Relaxed point defects in Ag2Te3O8 (P21/c)

Each is one defect in a periodic cell, named by the atoms that it adds and removes. Nearby atoms may have rearranged, and its site needn't be the most stable one. Unless it was free, the lattice is the bulk crystal's, which may come from another functional.

One Ag vacancy (Ag15O64Te24, charge -1), loosely relaxed in r2SCAN:
103
Lattice="6.7095 -7.4134 -0.0333 6.7095 7.4134 -0.0333 0.9295 0 15.4103" pbc="T T T"
O 2.861 -1.084 0.574
O 9.552 -0.965 0.653
Te 4.897 -0.907 0.693
Te 11.566 -0.904 0.675
O 6.957 -1.041 1.025
Ag 10.684 2.796 1.017
O 6.95 6.297 0.98
O 8.53 3.963 1.206
O 8.488 -3.375 1.326
O 11.498 0.516 1.946
O 4.71 -2.41 1.962
O 11.351 -2.329 1.986
O 4.684 0.443 2.002
Te 8.344 -1.681 2.142
Te 8.35 5.633 2.062
Ag 7.847 2.256 2.267
Ag 7.875 -5.119 2.366
O 5.336 -4.693 3.236
O 5.369 2.715 3.214
O 7.07 0.634 3.448
O 7.019 4.747 3.445
O 7.096 -6.773 3.495
O 7.015 -2.65 3.491
Te 5.188 -2.838 3.831
Te 5.265 0.873 3.828
Te 11.998 0.855 3.834
Te 5.193 4.548 3.817
O 3.388 -3.06 4.232
O 10.118 -3.096 4.246
O 3.444 1.039 4.222
O 10.166 1.01 4.178
O 5.129 -0.978 4.484
O 11.864 -0.997 4.466
Ag 9.353 -1.459 5.392
Ag 2.611 -1.436 5.393
Te 2.136 1.941 5.595
Te 8.844 1.92 5.56
O 5.742 -3.231 5.7
O 5.777 1.302 5.709
O 12.477 1.306 5.702
O 5.779 4.161 5.685
O 8.678 0.26 6.433
O 1.954 0.277 6.461
Ag 6.527 -0.918 6.591
Ag 6.544 6.474 6.597
O 3.524 2.595 6.711
O 10.227 2.608 6.657
Te 5.59 -4.622 6.989
Te 5.595 2.774 6.974
O 7.619 -4.769 7.072
O 7.633 2.619 7.072
O 6.715 -2.618 8.267
O 6.731 4.77 8.267
Te 8.754 -2.772 8.362
Te 8.761 4.624 8.35
O 10.826 -2.595 8.629
Ag 7.804 -6.474 8.741
O 4.122 -2.605 8.683
Ag 7.822 0.92 8.75
O 5.671 -0.258 8.907
O 12.393 -0.278 8.878
O 1.872 -1.305 9.637
O 8.572 -1.301 9.63
O 8.608 3.234 9.64
O 8.567 -4.159 9.653
Te 12.213 -1.941 9.745
Te 5.506 -1.919 9.781
Ag 11.737 1.435 9.946
Ag 4.994 1.46 9.95
O 2.48 0.997 10.871
O 9.221 0.979 10.855
O 10.903 -1.041 11.118
O 4.226 3.096 11.094
O 10.961 3.059 11.108
O 4.182 -1.006 11.16
Te 9.15 -4.549 11.52
Te 2.349 -0.855 11.506
Te 9.082 -0.872 11.511
Te 9.16 2.839 11.51
O 7.252 6.771 11.844
O 7.324 -4.747 11.893
O 7.277 -0.631 11.892
O 7.334 2.653 11.851
O 8.976 -2.715 12.125
O 9.018 4.693 12.104
Ag 6.477 5.12 12.977
Ag 6.501 -2.254 13.076
Te 6.003 1.697 13.21
Te 5.998 -5.634 13.281
O 9.663 -0.444 13.338
O 2.991 2.328 13.35
O 2.85 -0.518 13.393
O 9.641 2.41 13.378
O 5.856 3.388 14.019
O 5.82 -3.963 14.137
Ag 3.663 -2.797 14.326
O 7.393 1.043 14.319
O 7.401 -6.297 14.36
Te 9.449 0.908 14.644
Te 2.786 0.903 14.662
O 4.795 0.956 14.682
O 11.488 1.08 14.77
Ag 10.968 -3.706 15.34

One Ag vacancy (Ag15O64Te24, charge -3), loosely relaxed in r2SCAN:
103
Lattice="6.7095 -7.4134 -0.0333 6.7095 7.4134 -0.0333 0.9295 0 15.4103" pbc="T T T"
O 9.631 -1.113 0.529
O 2.893 -1.033 0.666
Te 4.903 -0.867 0.658
Te 11.654 -0.925 0.669
O 7.017 -1.054 0.953
Ag 10.668 2.774 1.04
O 7.013 6.339 1.042
O 8.472 -3.453 1.129
O 8.557 3.994 1.23
O 4.758 -2.395 1.931
Te 8.387 -1.816 2.013
O 4.797 0.471 1.98
O 11.465 0.453 1.974
O 4.725 5.043 1.98
Te 8.396 5.646 2.125
Ag 7.883 -5.175 2.228
Ag 7.894 2.256 2.264
O 5.371 -4.703 3.176
O 5.433 2.715 3.213
O 7.064 -2.665 3.442
O 7.119 -6.777 3.462
O 7.13 0.629 3.451
O 7.056 4.755 3.47
Te 5.238 -2.844 3.776
Te 5.325 0.876 3.828
Te 12.03 0.859 3.839
Te 5.22 4.543 3.794
O 3.44 -3.087 4.191
O 10.136 -3.094 4.18
O 3.483 1.043 4.154
O 10.198 1.033 4.173
O 5.152 -0.989 4.436
O 11.881 -1 4.455
Ag 9.344 -1.476 5.338
Ag 2.662 -1.481 5.374
Te 2.175 1.913 5.525
O 5.795 -3.241 5.635
Te 8.878 1.917 5.565
O 5.77 1.292 5.694
O 12.51 1.341 5.678
O 5.791 4.146 5.655
O 1.997 0.245 6.385
O 8.725 0.243 6.409
Ag 6.508 -0.876 6.609
O 3.525 2.588 6.645
Ag 6.566 6.475 6.584
O 10.243 2.609 6.665
O 7.658 -4.831 7.048
Te 5.681 -4.55 7.006
Te 5.637 2.804 6.998
O 7.619 2.553 7.066
O 6.729 -2.654 8.074
O 6.639 4.668 8.15
Te 8.692 -2.765 8.313
Te 8.823 4.668 8.362
O 10.8 -2.654 8.62
Ag 7.818 -6.481 8.696
O 4.074 -2.542 8.781
O 12.34 -0.307 8.788
Ag 7.829 0.95 8.771
O 5.714 -0.237 8.887
O 1.711 -1.235 9.45
O 8.561 -1.28 9.572
O 8.453 -4.052 9.694
O 8.558 3.325 9.709
Te 5.52 5.432 9.687
Te 5.484 -1.811 9.938
Ag 11.719 1.382 9.936
Ag 4.946 1.444 9.972
O 9.191 0.971 10.834
O 2.293 1.123 10.874
O 10.9 -1.035 11.067
O 10.944 2.974 11.141
O 4.195 3.092 11.108
O 4.505 -0.874 11.213
Te 9.105 -4.517 11.517
Te 9.088 -0.875 11.46
Te 2.148 -0.819 11.616
Te 9.13 2.825 11.557
O 7.286 -0.683 11.853
O 7.296 2.543 11.857
O 6.99 6.786 11.934
O 7.295 -4.57 12.042
O 9.071 -2.691 12.178
O 9.003 4.538 12.33
Ag 6.307 5.126 13.043
Ag 6.425 -2.225 13.093
O 9.64 -0.497 13.338
Te 5.966 1.733 13.267
Te 5.975 -5.58 13.352
O 9.635 2.284 13.403
O 2.997 2.368 13.39
O 2.67 -0.461 13.621
O 5.835 3.386 14.126
O 5.703 -3.913 14.205
Ag 3.588 -2.72 14.333
O 7.36 1.009 14.349
Ag 10.446 -2.908 14.373
O 7.366 -6.135 14.504
Te 9.421 0.85 14.66
O 4.787 0.935 14.758
Te 2.773 1.002 14.787
O 11.47 1.052 14.823

One Ag vacancy (Ag15O64Te24, charge -4, atomic moments summing to 0.9 μB), loosely relaxed in r2SCAN:
103
Lattice="6.7095 -7.4134 -0.0333 6.7095 7.4134 -0.0333 0.9295 0 15.4103" pbc="T T T"
O 9.601 -1.115 0.484
O 2.868 -1.036 0.622
Te 11.645 -0.975 0.632
Te 4.88 -0.846 0.66
O 7.005 -1.031 0.956
O 6.995 6.272 0.989
O 8.436 -3.451 1.111
Ag 10.707 2.752 1.051
O 8.588 3.97 1.211
O 4.735 -2.34 1.931
O 11.493 0.431 1.88
Te 8.373 -1.817 2.008
O 4.724 0.476 1.997
O 4.683 5.03 1.979
Te 8.375 5.62 2.107
Ag 7.949 -5.177 2.236
Ag 7.912 2.235 2.25
O 5.358 -4.626 3.097
O 5.388 2.693 3.182
O 7.263 -6.789 3.448
O 7.108 0.625 3.423
O 7.047 4.674 3.395
O 7.069 -2.601 3.451
Te 5.233 -2.835 3.769
Te 12.089 0.839 3.809
Te 5.311 0.867 3.837
Te 5.213 4.513 3.789
O 10.13 -3.145 4.189
O 3.428 -3.038 4.204
O 3.475 1.026 4.208
O 10.101 1.031 4.155
O 11.906 -1.101 4.459
O 5.158 -0.988 4.463
Ag 9.359 -1.489 5.322
Ag 2.662 -1.44 5.396
Te 8.917 1.882 5.511
O 5.803 -3.282 5.616
Te 2.174 1.934 5.573
O 5.844 4.083 5.628
O 5.801 1.281 5.693
O 12.564 1.308 5.805
O 8.742 0.228 6.403
O 1.986 0.265 6.44
Ag 6.493 -0.838 6.625
O 10.271 2.608 6.641
Ag 6.566 6.462 6.552
O 3.546 2.582 6.673
Te 5.648 -4.583 7.004
Te 5.691 2.795 7.024
O 7.691 -4.755 7.117
O 7.637 2.526 7.128
O 6.755 -2.565 8.083
O 6.641 4.681 8.125
Te 8.667 -2.796 8.288
Te 8.82 4.685 8.363
O 10.833 -2.674 8.635
Ag 7.772 -6.45 8.724
O 12.323 -0.28 8.777
Ag 7.85 0.914 8.755
O 4.051 -2.491 8.864
O 5.698 -0.223 8.956
O 8.361 6.195 9.375
O 8.584 -1.295 9.585
O 8.433 -4.063 9.704
O 8.522 3.379 9.747
Te 5.536 5.451 9.667
Ag 11.693 1.412 9.945
Te 5.497 -1.799 9.995
Ag 4.941 1.458 10
O 9.238 0.991 10.814
O 2.31 1.11 10.913
O 10.925 -1.032 11.072
O 10.913 3.047 11.144
O 4.179 3.098 11.12
O 4.586 -0.9 11.355
Te 9.109 -0.863 11.444
Te 9.092 -4.509 11.529
Te 2.173 -0.817 11.61
Te 9.109 2.838 11.572
O 7.28 2.484 11.837
O 7.317 -0.657 11.864
O 7.281 -4.566 12.03
O 7.046 6.829 11.96
O 9.067 -2.685 12.171
O 8.902 4.538 12.378
Ag 6.313 5.137 13.025
Ag 6.403 -2.189 13.103
Te 5.96 -5.574 13.333
O 9.674 -0.498 13.321
Te 5.959 1.72 13.258
O 9.624 2.266 13.393
O 2.971 2.389 13.41
O 2.706 -0.437 13.544
O 5.844 3.386 14.098
O 5.695 -3.91 14.194
Ag 10.454 -2.9 14.349
Ag 3.549 -2.751 14.339
O 7.34 0.993 14.342
O 7.346 -6.156 14.468
Te 9.439 0.822 14.664
Te 2.76 0.991 14.77
O 4.757 0.974 14.771
O 11.456 1.05 14.789

One Te vacancy (Ag16O64Te23, charge +2), loosely relaxed in r2SCAN:
103
Lattice="6.7095 -7.4134 -0.0333 6.7095 7.4134 -0.0333 0.9295 0 15.4103" pbc="T T T"
O 2.942 -1.126 0.536
O 9.643 -1.14 0.504
Te 11.83 -1.095 0.663
Te 4.965 -0.83 0.696
O 7.121 5.894 0.831
O 7.05 -0.889 1.028
Ag 3.993 2.876 1.07
O 8.966 3.674 1.11
O 8.47 -3.403 1.297
Ag 11.064 2.221 1.29
O 4.801 -2.296 1.893
O 11.879 0.307 1.854
O 4.664 0.505 2.048
O 4.804 4.952 2.043
Te 8.556 5.336 1.954
Te 8.46 -1.637 2.051
Ag 8.082 2.066 2.326
Ag 7.891 -4.797 2.751
O 5.695 -4.572 2.782
O 7.17 4.097 3.105
O 4.896 2.681 3.398
O 7.134 -2.41 3.531
Te 5.328 -2.922 3.683
O 6.956 0.777 3.668
Te 5.123 0.814 3.939
Te 5.484 4.504 3.891
O 3.507 -3.298 3.976
O 9.667 1.115 4.051
O 3.236 0.831 4.284
O 7.479 -5.888 4.432
O 10.423 -2.572 4.37
O 5.004 -1.091 4.453
O 6.234 6.084 4.629
Ag 9.849 -0.758 5.048
Ag 2.645 -1.793 5.265
Te 8.729 2.098 5.416
O 5.798 -3.536 5.524
O 6.002 3.732 5.619
Te 2.046 1.444 5.783
O 11.821 0.938 5.9
O 5.447 1.031 5.9
O 8.807 0.405 6.369
O 3.28 2.65 6.468
Ag 6.174 -1.124 6.613
Ag 12.646 -0.823 6.641
O 2.027 -0.215 6.617
O 10.079 2.884 6.551
Te 5.367 -4.869 6.848
O 7.454 -5.246 7.023
Te 5.492 2.609 7.034
O 7.371 2.335 7.343
O 6.595 4.951 8.034
Te 8.66 -2.768 8.333
O 6.68 -2.614 8.288
Te 8.803 4.777 8.371
Ag 8.017 0.656 8.451
O 10.73 -2.641 8.592
O 4.052 -2.477 8.675
O 12.214 -0.257 8.686
Ag 7.692 -6.432 8.937
O 5.717 -0.243 8.968
Te 12.154 -1.962 9.616
O 8.58 -1.234 9.554
O 8.504 -4.086 9.683
O 1.75 -1.224 9.677
O 8.5 3.415 9.653
Te 5.472 -1.894 9.83
Ag 11.571 1.404 9.876
Ag 4.966 1.433 10.005
O 9.08 1.073 10.778
O 2.37 1.075 10.927
O 10.904 -0.874 10.971
O 10.884 3.084 11.028
O 4.127 -0.884 11.093
O 4.205 3.089 11.104
Te 9.122 -4.48 11.534
Te 9.083 -0.766 11.452
Te 9.086 2.933 11.481
Te 2.313 -0.785 11.551
O 7.279 -0.644 11.864
O 7.265 2.806 11.888
O 7.219 6.816 11.906
O 7.301 -4.563 11.955
O 9.137 -2.614 12.123
O 9.064 4.776 12.152
Ag 6.438 5.194 13.04
Ag 6.597 -2.187 13.171
Te 5.99 -5.506 13.329
O 9.699 -0.316 13.269
Te 5.944 1.86 13.269
O 9.618 2.473 13.33
O 9.635 -4.927 13.399
O 2.928 -0.358 13.372
O 5.787 3.511 14.15
O 5.894 -3.867 14.238
Ag 3.749 -2.763 14.265
O 7.362 1.157 14.311
O 7.379 -6.275 14.358
Ag 10.257 -2.789 14.393
Te 9.412 1.018 14.61
Te 2.724 0.989 14.693
O 4.741 1.174 14.824
O 11.424 1.26 14.82

One Te vacancy (Ag16O64Te23, charge -2), loosely relaxed in r2SCAN:
103
Lattice="6.7095 -7.4134 -0.0333 6.7095 7.4134 -0.0333 0.9295 0 15.4103" pbc="T T T"
O 9.256 -1.186 0.103
O 2.945 -1.023 0.581
O 7.181 6.447 0.551
Te 5.058 -0.885 0.739
Ag 4.189 2.936 0.951
O 8.407 -3.434 1.073
Ag 10.655 2.507 1.116
O 8.557 3.983 1.053
O 6.974 -0.891 1.231
O 4.78 -2.415 1.923
Te 8.609 -1.714 1.86
Te 8.293 5.614 1.941
O 10.963 -2.573 1.973
O 11.243 0.433 2.001
O 4.712 0.375 2.115
Ag 7.784 2.321 2.143
Ag 7.741 -4.999 2.305
O 6.807 4.667 3.01
O 5.239 -4.694 3.206
O 5.109 2.651 3.224
O 7.06 -6.744 3.325
O 7.137 -2.829 3.418
O 7.14 0.84 3.507
Te 11.918 0.789 3.661
Te 5.03 4.553 3.705
Te 5.308 -2.852 3.789
Te 5.326 0.84 3.909
O 3.486 -2.938 4.198
O 11.918 -1.041 4.396
O 3.512 0.816 4.378
O 10.152 0.929 4.38
O 10.065 -3.076 4.473
O 5.434 -1.01 4.497
Ag 2.727 -1.42 5.449
Ag 9.319 -1.377 5.453
Te 8.858 1.952 5.539
O 5.922 4.082 5.467
O 12.551 1.283 5.578
Te 2.168 1.89 5.625
O 5.779 -3.285 5.682
O 5.814 1.293 5.781
O 1.955 0.241 6.53
O 8.604 0.327 6.472
Ag 6.51 6.491 6.492
Ag 6.515 -0.955 6.676
O 3.558 2.548 6.727
O 10.257 2.613 6.652
Te 5.594 -4.722 6.906
Te 5.642 2.866 6.916
O 7.668 -4.782 7.07
O 7.651 2.704 7.106
O 6.74 4.917 8.207
O 6.699 -2.664 8.309
Te 8.723 -2.825 8.351
Te 8.746 4.688 8.415
O 10.826 -2.498 8.559
Ag 7.731 0.981 8.717
Ag 7.853 -6.448 8.797
O 4.105 -2.616 8.765
O 12.407 -0.162 8.848
O 5.648 -0.3 8.976
O 8.527 -1.305 9.582
O 8.596 -4.165 9.69
Te 12.193 -1.84 9.691
O 1.863 -1.258 9.74
O 8.475 3.345 9.728
Te 5.511 -1.965 9.845
Ag 11.659 1.503 9.944
Ag 5.056 1.447 9.992
O 9.061 1.034 10.776
O 10.864 -0.896 10.967
O 2.565 0.992 10.974
O 4.29 3.134 11.006
O 10.854 3.066 11.144
O 4.195 -1.085 11.281
Te 9.042 -0.81 11.413
Te 9.253 -4.541 11.584
Te 2.37 -0.84 11.617
Te 9.055 2.849 11.582
O 7.408 -4.715 11.943
O 7.242 -0.68 11.865
O 7.231 2.67 11.941
O 7.278 6.81 12.002
O 9.105 -2.64 12.09
O 8.948 4.709 12.214
Ag 6.563 -2.294 13.088
Ag 6.542 5.103 13.11
O 9.702 -0.346 13.166
Te 6.051 -5.659 13.284
O 9.57 2.404 13.402
O 3.108 2.504 13.379
O 2.922 -0.494 13.51
Te 5.939 1.709 13.46
O 5.879 -3.994 14.15
O 5.943 3.448 14.244
Ag 10.112 -2.981 14.34
Ag 3.788 -2.851 14.312
O 7.417 -6.287 14.442
O 7.417 0.941 14.37
Te 9.546 0.815 14.652
O 11.487 1.077 14.67
Te 2.459 0.484 15.087
O 4.928 1.215 15.089

One Te vacancy (Ag16O64Te23, charge -4), loosely relaxed in r2SCAN:
103
Lattice="6.7095 -7.4134 -0.0333 6.7095 7.4134 -0.0333 0.9295 0 15.4103" pbc="T T T"
O 8.547 -4.592 0.365
O 9.545 -1.015 0.574
Te 4.994 -0.893 0.589
O 7.069 -0.84 0.644
Te 11.509 -0.832 0.602
O 2.973 -1.196 0.685
O 6.995 6.342 0.962
Ag 4.152 2.9 1.069
Ag 10.604 2.857 1.076
O 8.494 3.992 1.256
O 5.164 -2.38 1.851
O 11.392 -2.351 1.934
O 4.863 0.429 1.967
O 11.449 0.444 2.011
Te 8.36 5.707 2.056
Ag 7.898 2.293 2.316
Ag 7.916 -4.803 2.43
O 5.323 -4.713 3.171
O 5.349 2.707 3.204
O 7.168 0.7 3.51
O 6.979 4.774 3.507
O 7.097 -6.705 3.561
O 7.199 -2.883 3.663
Te 5.358 -2.845 3.767
Te 5.337 0.855 3.828
Te 11.995 0.853 3.84
Te 5.148 4.602 3.817
O 3.507 -2.929 3.984
O 10.107 -3.107 4.231
O 3.502 0.935 4.193
O 10.163 1.096 4.172
O 5.333 -0.991 4.455
O 11.813 -0.972 4.501
Ag 8.591 -1.395 4.631
Ag 2.672 -1.434 5.283
Te 2.137 1.919 5.546
Te 8.842 1.859 5.598
O 5.539 -3.243 5.739
O 5.758 1.292 5.721
O 12.407 1.289 5.738
O 5.763 4.141 5.707
O 8.719 0.153 6.331
O 1.936 0.242 6.402
Ag 6.532 6.447 6.607
Ag 6.498 -0.885 6.651
O 3.504 2.533 6.703
O 10.197 2.538 6.752
O 7.605 -4.766 6.969
Te 5.565 -4.632 7.001
Te 5.579 2.77 6.994
O 7.582 2.516 7.136
O 6.739 -2.581 8.243
O 6.711 4.764 8.298
Te 8.752 -2.689 8.372
Te 8.76 4.595 8.405
O 4.134 -2.574 8.629
Ag 7.82 -6.484 8.674
O 10.824 -2.548 8.665
Ag 7.866 0.938 8.845
O 5.702 -0.251 8.927
O 12.398 -0.273 8.942
O 8.532 -4.114 9.599
O 1.882 -1.302 9.625
O 8.594 -1.261 9.68
O 8.598 3.236 9.7
Te 5.479 -1.917 9.8
Te 12.218 -1.94 9.8
Ag 4.989 1.45 9.98
Ag 11.818 1.456 10.019
O 2.427 1.002 10.769
O 9.276 0.969 10.937
O 4.181 -0.978 11.043
O 4.161 3.108 11.025
O 10.98 3.137 10.995
O 10.909 -1.065 11.245
Te 9.09 -4.576 11.481
Te 2.347 -0.816 11.538
Te 9.077 -0.853 11.603
Te 9.241 2.845 11.642
O 7.208 6.747 11.783
O 7.281 -4.74 11.858
O 7.256 -0.623 11.926
O 7.384 2.649 11.929
O 8.955 -2.726 12.125
O 9.031 4.734 12.086
Ag 6.435 -2.252 13.068
Ag 6.523 5.196 13.092
O 2.879 -0.392 13.272
Te 5.997 1.809 13.338
O 3.03 2.362 13.277
Te 12.552 1.828 13.434
O 9.815 2.442 13.362
O 9.552 -0.604 13.521
O 5.731 -3.876 14.242
O 5.853 3.503 14.155
O 7.416 -6.12 14.385
Ag 3.422 -2.756 14.369
Ag 10.215 -2.845 14.448
O 7.36 1.106 14.42
Te 2.685 1.164 14.82
O 4.829 1.13 14.851
O 11.679 1.028 14.984
Te 9.185 0.364 15.183

One Te vacancy (Ag16O64Te23, charge -6), loosely relaxed in r2SCAN:
103
Lattice="6.7095 -7.4134 -0.0333 6.7095 7.4134 -0.0333 0.9295 0 15.4103" pbc="T T T"
Te 8.255 0.306 0.116
O 8.324 -4.813 0.513
O 2.961 -1.23 0.571
Te 4.984 -0.818 0.613
Te 11.423 -0.774 0.652
O 6.985 6.203 0.829
O 6.991 -0.789 1.037
Ag 3.982 3.053 0.982
Ag 10.714 2.843 1.092
O 9.562 -0.708 1.249
O 8.573 3.944 1.22
O 4.985 -2.347 1.877
O 11.84 0.558 1.926
O 4.715 0.458 2.016
O 4.733 5.056 1.97
Te 8.369 5.677 1.954
Ag 7.895 2.333 2.363
Ag 8.327 -4.567 2.754
O 5.513 -4.663 3.187
O 5.353 2.726 3.176
O 7.211 -2.659 3.51
O 7.14 0.72 3.513
O 7.015 4.774 3.473
O 7.247 -6.713 3.654
Te 5.39 -2.796 3.752
Te 12.14 0.902 3.826
Te 5.179 4.611 3.794
Te 5.316 0.897 3.859
O 10.278 1.148 4.023
O 3.565 -3.006 4.089
O 10.113 -3.07 4.188
Ag 8.766 -1.156 4.203
O 3.479 1.031 4.214
O 11.837 -0.942 4.437
O 5.268 -0.948 4.482
Ag 2.684 -1.447 5.287
Te 8.937 1.921 5.476
Te 2.181 1.93 5.641
O 5.79 -3.221 5.675
O 5.753 1.345 5.72
O 12.428 1.331 5.742
O 5.757 4.167 5.653
O 8.835 0.207 6.186
O 2.01 0.234 6.444
Ag 6.738 -0.837 6.592
O 10.25 2.644 6.629
Ag 6.48 6.542 6.623
O 3.537 2.595 6.771
Te 5.623 -4.538 7.013
O 7.672 2.526 7.006
Te 5.696 2.867 7.024
O 7.622 -4.821 7.069
O 6.737 4.722 8.028
O 6.761 -2.586 8.158
Te 8.714 4.654 8.272
Te 8.847 -2.711 8.431
O 4.159 -2.509 8.489
Ag 7.735 -6.468 8.743
O 10.844 -2.631 8.764
Ag 7.827 0.947 8.751
O 12.412 -0.335 8.906
O 5.731 -0.221 8.859
O 1.84 -1.265 9.524
O 8.471 3.374 9.629
O 8.505 -4.122 9.652
Te 5.499 -1.917 9.691
O 8.584 -1.29 9.695
Ag 11.732 1.417 9.885
Te 12.214 -1.914 9.951
Ag 4.986 1.426 10.007
O 9.189 1.095 10.608
O 2.382 0.985 10.784
O 10.966 3.175 10.79
O 4.16 -0.97 10.926
O 4.124 3.021 11.128
O 11.09 -1.067 11.177
Te 9.032 -4.6 11.546
Te 2.351 -0.856 11.462
Te 9.239 2.811 11.47
Te 8.911 -0.809 11.675
O 7.211 6.657 11.744
O 7.002 -0.725 11.821
O 7.204 -4.845 11.877
O 7.404 2.625 11.966
O 9.076 4.698 12.01
O 8.879 -2.794 12.142
Ag 6.316 -2.347 13.033
Ag 6.634 5.128 13.143
O 2.902 -0.442 13.201
O 9.901 2.354 13.161
O 9.597 -5.094 13.342
Te 12.486 1.717 13.39
Te 6.017 1.795 13.396
O 5.75 -4.004 14.245
O 9.453 -0.944 14.168
Ag 10.136 4.545 14.244
O 7.313 -6.361 14.335
O 5.993 3.46 14.273
O 7.29 0.936 14.481
Te 2.619 1.014 14.8
Ag 9.308 -2.928 14.934
O 4.749 1.144 14.888
O 11.58 0.971 15.006

One Te vacancy (Ag16O64Te23, charge +1, atomic moments summing to 0.9 μB), loosely relaxed in r2SCAN:
103
Lattice="6.7095 -7.4134 -0.0333 6.7095 7.4134 -0.0333 0.9295 0 15.4103" pbc="T T T"
O 9.65 -1.133 0.503
O 2.934 -1.111 0.552
Te 11.837 -1.102 0.633
Te 4.933 -0.814 0.699
O 7.121 5.844 0.805
O 7.057 -0.87 1.026
Ag 3.945 2.86 1.076
O 9.017 3.656 1.096
O 8.459 -3.395 1.286
Ag 11.034 2.21 1.316
O 11.913 0.301 1.82
O 4.805 -2.277 1.901
Te 8.459 -1.629 2.046
O 4.805 4.927 1.994
Te 8.53 5.28 1.968
O 4.656 0.525 2.054
Ag 8.172 1.954 2.286
Ag 7.882 -4.782 2.753
O 5.684 -4.563 2.796
O 7.164 4.017 3.034
O 4.875 2.69 3.419
O 7.13 -2.395 3.522
Te 5.323 -2.906 3.691
O 6.949 0.78 3.683
Te 5.501 4.509 3.835
Te 5.123 0.824 3.949
O 3.498 -3.283 3.974
O 9.675 1.096 4.031
O 10.441 -2.545 4.325
O 3.24 0.842 4.305
O 7.489 -5.837 4.459
O 5 -1.077 4.463
O 6.24 6.117 4.451
Ag 9.897 -0.752 5.064
Ag 2.63 -1.771 5.272
Te 8.746 2.102 5.402
O 5.788 -3.488 5.529
O 6.01 3.819 5.623
Te 2.059 1.486 5.808
O 11.859 0.986 5.91
O 5.457 1.073 5.9
O 8.854 0.417 6.364
Ag 12.724 -0.857 6.546
O 3.314 2.691 6.461
O 10.075 2.909 6.542
Ag 6.157 -1.099 6.624
O 2.02 -0.178 6.629
Te 5.366 -4.84 6.855
O 7.499 -5.168 7.043
Te 5.528 2.658 7.03
O 7.408 2.338 7.301
O 6.636 4.866 8.135
Te 8.674 -2.769 8.34
O 6.692 -2.601 8.288
Ag 8.014 0.65 8.446
Te 8.763 4.752 8.376
O 10.743 -2.633 8.607
O 4.049 -2.484 8.688
O 12.245 -0.277 8.717
Ag 7.635 -6.435 8.946
O 5.709 -0.238 8.973
Te 12.166 -1.945 9.643
O 8.575 -1.24 9.572
O 8.513 -4.096 9.683
O 1.753 -1.238 9.685
O 8.517 3.38 9.661
Te 5.468 -1.901 9.821
Ag 11.584 1.428 9.865
Ag 4.964 1.443 10.007
O 9.081 1.063 10.803
O 2.393 1.061 10.921
O 10.878 -0.908 11.028
O 4.129 -0.912 11.116
O 4.196 3.089 11.129
O 10.886 3.081 11.061
Te 9.11 -4.498 11.54
Te 2.312 -0.796 11.55
Te 9.066 -0.776 11.472
Te 9.085 2.918 11.492
O 7.284 -4.619 11.932
O 7.26 -0.635 11.876
O 7.258 2.79 11.889
O 7.222 6.822 11.908
O 9.074 -2.638 12.141
O 9.037 4.766 12.157
Ag 6.422 5.199 13.034
Ag 6.568 -2.196 13.151
Te 5.974 -5.529 13.321
O 9.657 -0.338 13.305
Te 5.938 1.857 13.263
O 9.601 2.465 13.345
O 9.609 -4.945 13.408
O 2.919 -0.374 13.381
O 5.765 3.508 14.137
O 5.889 -3.883 14.215
Ag 3.767 -2.744 14.252
O 7.346 1.168 14.326
O 7.363 -6.295 14.358
Ag 10.257 -2.782 14.378
Te 9.398 1.013 14.63
Te 2.713 0.971 14.703
O 4.726 1.169 14.825
O 11.41 1.253 14.822
